Relaxed structures from a DFT study of Co(PF3)2 adsorbed on Al/Co-terminated CoAl(110)

They can include metastable forms and reference structures, such as a clean host or a free molecule. Learned potentials proposed many of the starting structures, and made any amorphous part.

A slab (Al32Co33F6P2), relaxed in rev-vdW-DF2 with the first 32 atoms held:
73
Lattice="9.8332 0 0 -3.2777 9.2708 0 0 0 25" pbc="T T F"
Al 0 0 6
Co 2.458 0 6
Al 4.917 0 6
Co 7.375 0 6
Co -0.819 2.318 6
Al 1.639 2.318 6
Co 4.097 2.318 6
Al 6.555 2.318 6
Al -1.639 4.635 6
Co 0.819 4.635 6
Al 3.278 4.635 6
Co 5.736 4.635 6
Co -2.458 6.953 6
Al 0 6.953 6
Co 2.458 6.953 6
Al 4.917 6.953 6
Co 0.819 1.159 8.007
Al 3.278 1.159 8.007
Co 5.736 1.159 8.007
Al 8.194 1.159 8.007
Al 0 3.477 8.007
Co 2.458 3.477 8.007
Al 4.917 3.477 8.007
Co 7.375 3.477 8.007
Co -0.819 5.794 8.007
Al 1.639 5.794 8.007
Co 4.097 5.794 8.007
Al 6.555 5.794 8.007
Al -1.639 8.112 8.007
Co 0.819 8.112 8.007
Al 3.278 8.112 8.007
Co 5.736 8.112 8.007
Al 0 0 10.013
Al 4.917 0 10.033
Co 7.364 0.005 10.017
Co -0.817 2.321 9.995
Al 1.643 2.315 10.018
Co 4.106 2.309 10.017
Al 6.563 2.328 9.99
Al -1.639 4.636 10.013
Co 0.817 4.633 9.995
Al 3.278 4.636 10.013
Co 5.738 4.639 9.995
Al -0.007 6.943 9.99
Co 2.449 6.962 10.017
Al 4.912 6.956 10.018
Co 7.373 6.95 9.995
Co -0.808 9.266 10.017
Co 0.818 1.161 11.935
Co 2.456 3.477 11.935
Co 7.367 3.465 11.922
Co -0.812 5.806 11.922
Co 4.099 5.794 11.935
Co 5.737 8.11 11.935
Co 5.753 1.183 11.977
Co 0.802 8.088 11.977
Al 8.216 1.152 12.131
Al -0.003 3.479 12.142
Al 4.902 3.495 12.132
Al 1.653 5.777 12.132
Al 6.558 5.792 12.142
Al -1.661 8.12 12.132
Al 3.258 1.173 12.223
Al 3.297 8.098 12.223
Co 4.918 -0.001 13.784
P 5.852 1.304 15.078
F 7.438 1.471 15.064
F 5.483 2.856 15.078
F 1.084 6.41 15.073
F -0.874 7.791 15.068
P 0.712 7.961 15.077
F 5.728 1.111 16.642
F 0.841 8.15 16.642

A slab (Al32Co33F6P2), relaxed in rev-vdW-DF2 with the first 32 atoms held:
73
Lattice="9.8332 0 0 -3.2777 9.2708 0 0 0 25" pbc="T T F"
Al 0 0 6
Co 2.458 0 6
Al 4.917 0 6
Co 7.375 0 6
Co -0.819 2.318 6
Al 1.639 2.318 6
Co 4.097 2.318 6
Al 6.555 2.318 6
Al -1.639 4.635 6
Co 0.819 4.635 6
Al 3.278 4.635 6
Co 5.736 4.635 6
Co -2.458 6.953 6
Al 0 6.953 6
Co 2.458 6.953 6
Al 4.917 6.953 6
Co 0.819 1.159 8.007
Al 3.278 1.159 8.007
Co 5.736 1.159 8.007
Al 8.194 1.159 8.007
Al 0 3.477 8.007
Co 2.458 3.477 8.007
Al 4.917 3.477 8.007
Co 7.375 3.477 8.007
Co -0.819 5.794 8.007
Al 1.639 5.794 8.007
Co 4.097 5.794 8.007
Al 6.555 5.794 8.007
Al -1.639 8.112 8.007
Co 0.819 8.112 8.007
Al 3.278 8.112 8.007
Co 5.736 8.112 8.007
Al 0 0 10.013
Al 4.917 0 10.034
Co 7.364 0.005 10.017
Co -0.817 2.321 9.995
Al 1.643 2.315 10.018
Co 4.106 2.309 10.017
Al 6.563 2.328 9.99
Al -1.639 4.635 10.013
Co 0.817 4.632 9.995
Al 3.278 4.635 10.013
Co 5.738 4.638 9.995
Al -0.007 6.943 9.99
Co 2.449 6.962 10.017
Al 4.912 6.956 10.018
Co 7.373 6.95 9.995
Co -0.808 9.265 10.017
Co 0.818 1.161 11.936
Co 2.456 3.477 11.935
Co 7.367 3.465 11.922
Co -0.811 5.806 11.922
Co 4.1 5.794 11.935
Co 5.737 8.11 11.936
Co 5.753 1.183 11.977
Co 0.803 8.088 11.977
Al 8.216 1.152 12.132
Al -0.003 3.479 12.142
Al 4.902 3.494 12.132
Al 1.653 5.776 12.131
Al 6.559 5.792 12.142
Al -1.66 8.119 12.132
Al 3.258 1.173 12.223
Al 3.298 8.098 12.223
Co 4.917 0 13.784
P 5.832 1.317 15.078
F 7.418 1.492 15.079
F 5.455 2.867 15.065
F 1.099 6.403 15.064
F -0.862 7.779 15.079
P 0.723 7.953 15.078
F 5.693 1.136 16.642
F 0.863 8.134 16.642

A slab (Al32Co33F6P2), relaxed in rev-vdW-DF2 with the first 32 atoms held:
73
Lattice="9.8332 0 0 -3.2777 9.2708 0 0 0 25" pbc="T T F"
Al 0 0 6
Co 2.458 0 6
Al 4.917 0 6
Co 7.375 0 6
Co -0.819 2.318 6
Al 1.639 2.318 6
Co 4.097 2.318 6
Al 6.555 2.318 6
Al -1.639 4.635 6
Co 0.819 4.635 6
Al 3.278 4.635 6
Co 5.736 4.635 6
Co -2.458 6.953 6
Al 0 6.953 6
Co 2.458 6.953 6
Al 4.917 6.953 6
Co 0.819 1.159 8.007
Al 3.278 1.159 8.007
Co 5.736 1.159 8.007
Al 8.194 1.159 8.007
Al 0 3.477 8.007
Co 2.458 3.477 8.007
Al 4.917 3.477 8.007
Co 7.375 3.477 8.007
Co -0.819 5.794 8.007
Al 1.639 5.794 8.007
Co 4.097 5.794 8.007
Al 6.555 5.794 8.007
Al -1.639 8.112 8.007
Co 0.819 8.112 8.007
Al 3.278 8.112 8.007
Co 5.736 8.112 8.007
Al 4.914 0.003 10.043
Co 7.355 0.014 10.006
Co -0.819 2.318 10
Al 1.643 2.317 10.043
Co 4.097 2.318 9.995
Al 6.552 2.319 10.043
Al -1.628 4.639 10.007
Co 0.839 4.622 10.006
Al 3.28 4.632 10.043
Co 5.746 4.649 9.985
Al 0 6.941 10.006
Co -2.458 6.953 9.985
Co 2.458 6.953 10
Al 4.917 6.965 10.006
Co -0.829 9.257 9.985
Al 6.545 9.267 10.006
Co 0.764 1.121 11.937
Co 7.43 3.515 11.937
Co -0.8 5.781 11.935
Co 4.115 5.86 11.936
Co 0.802 8.046 11.936
Co 5.717 8.125 11.935
Co 5.68 1.2 12.036
Co 2.515 3.436 12.036
Al 3.195 1.041 12.055
Al 8.163 1.164 12.126
Al 0.031 3.471 12.126
Al 4.999 3.594 12.055
Al 1.655 5.767 12.126
Al 6.584 5.834 12.136
Al -1.667 8.072 12.136
Al 3.262 8.139 12.127
Co 4.099 2.318 13.748
P 5.442 1.382 15.014
F 6.979 1.792 15.05
F 1.217 2.881 15.042
P 2.763 3.263 15.015
F 2.593 4.846 15.032
F 2.364 9.073 15.023
F 5.21 1.513 16.575
F 2.985 3.116 16.576

A slab (Al32Co33F6P2), relaxed in rev-vdW-DF2 with the first 32 atoms held:
73
Lattice="9.8332 0 0 -3.2777 9.2708 0 0 0 25" pbc="T T F"
Al 0 0 6
Co 2.458 0 6
Al 4.917 0 6
Co 7.375 0 6
Co -0.819 2.318 6
Al 1.639 2.318 6
Co 4.097 2.318 6
Al 6.555 2.318 6
Al -1.639 4.635 6
Co 0.819 4.635 6
Al 3.278 4.635 6
Co 5.736 4.635 6
Co -2.458 6.953 6
Al 0 6.953 6
Co 2.458 6.953 6
Al 4.917 6.953 6
Co 0.819 1.159 8.007
Al 3.278 1.159 8.007
Co 5.736 1.159 8.007
Al 8.194 1.159 8.007
Al 0 3.477 8.007
Co 2.458 3.477 8.007
Al 4.917 3.477 8.007
Co 7.375 3.477 8.007
Co -0.819 5.794 8.007
Al 1.639 5.794 8.007
Co 4.097 5.794 8.007
Al 6.555 5.794 8.007
Al -1.639 8.112 8.007
Co 0.819 8.112 8.007
Al 3.278 8.112 8.007
Co 5.736 8.112 8.007
Al 0 0 10.013
Co 2.461 0.003 9.995
Al 4.917 0 10.013
Al 1.634 2.321 10.018
Co 4.095 2.315 9.995
Al 6.548 2.308 9.99
Co 9.005 2.326 10.017
Al -1.639 4.635 10.034
Co 0.808 4.641 10.017
Al 3.278 4.636 10.013
Co 5.747 4.63 10.017
Co -2.449 6.944 10.017
Al 0.007 6.963 9.99
Co 2.46 6.956 9.995
Al 4.921 6.95 10.018
Co 4.095 9.268 9.995
Co 0.822 1.158 11.935
Co 5.744 1.17 11.922
Co 2.46 3.474 11.935
Co 4.096 5.796 11.935
Co 0.811 8.1 11.922
Co 5.734 8.113 11.935
Co 7.358 3.453 11.977
Co -0.802 5.818 11.977
Al 8.208 1.141 12.132
Al 3.281 1.157 12.142
Al 4.895 3.484 12.132
Al 1.66 5.787 12.132
Al -1.653 8.13 12.132
Al 3.275 8.114 12.142
Al 0.02 3.462 12.223
Al 6.536 5.808 12.223
Co -1.638 4.635 13.784
F 7.627 1.772 15.066
F 5.679 3.169 15.076
P 7.266 3.327 15.078
P -0.708 5.942 15.077
F 0.879 6.098 15.075
F -1.067 7.497 15.067
F 7.406 3.508 16.642
F -0.847 5.761 16.642
